Relaxed point defects in Y2Rh12Si7 (P-3)

Each is one defect in a periodic cell, named by the atoms that it adds and removes. Nearby atoms may have rearranged, and its site needn't be the most stable one. Unless it was free, the lattice is the bulk crystal's, which may come from another functional.

One interstitial He atom (HeRh24Si14Y4), relaxed in r2SCAN with the lattice free:
43
Lattice="-0.0002 0 -7.7079 -9.6808 -0.0002 -0.0003 -4.8403 8.3846 -0.0001" pbc="T T T"
He -9.676 0.001 -6.678
Rh -4.005 0.532 -6.677
Si -6.362 0.921 -6.677
Rh -9.765 2.327 -6.678
Si -2.437 2.403 -6.677
Rh -7.198 3.215 -6.677
Rh -3.279 4.64 -6.677
Si -5.683 5.062 -6.677
Y -9.668 5.59 -6.677
Rh -6.795 7.136 -6.678
Rh -12.446 7.307 -6.677
Y -4.827 2.795 -4.762
Rh -1.998 1.022 -4.734
Rh -7.777 1.232 -4.734
Si -8.796 3.366 -4.749
Rh -11.204 3.721 -4.737
Rh -7.281 5.194 -4.737
Si -12.029 5.948 -4.748
Rh -4.706 6.133 -4.734
Si -8.177 7.457 -4.748
Rh -10.518 7.855 -4.737
Si -9.667 0.001 -4.174
Rh -3.971 0.517 -2.823
Si -6.295 0.922 -2.823
Rh -9.801 2.117 -2.823
Si -2.472 2.461 -2.824
Rh -7.228 3.193 -2.823
Rh -3.282 4.676 -2.823
Si -5.716 5.003 -2.824
Y -9.668 5.59 -2.824
Rh -6.592 7.212 -2.823
Rh -12.609 7.443 -2.823
Si -9.669 0.001 -1.472
Rh -1.998 1.022 -0.912
Rh -7.779 1.232 -0.912
Y -4.827 2.795 -0.885
Si -8.796 3.366 -0.899
Rh -11.204 3.722 -0.91
Rh -7.281 5.194 -0.91
Si -12.03 5.948 -0.898
Rh -4.706 6.133 -0.913
Si -8.177 7.457 -0.899
Rh -10.518 7.855 -0.91
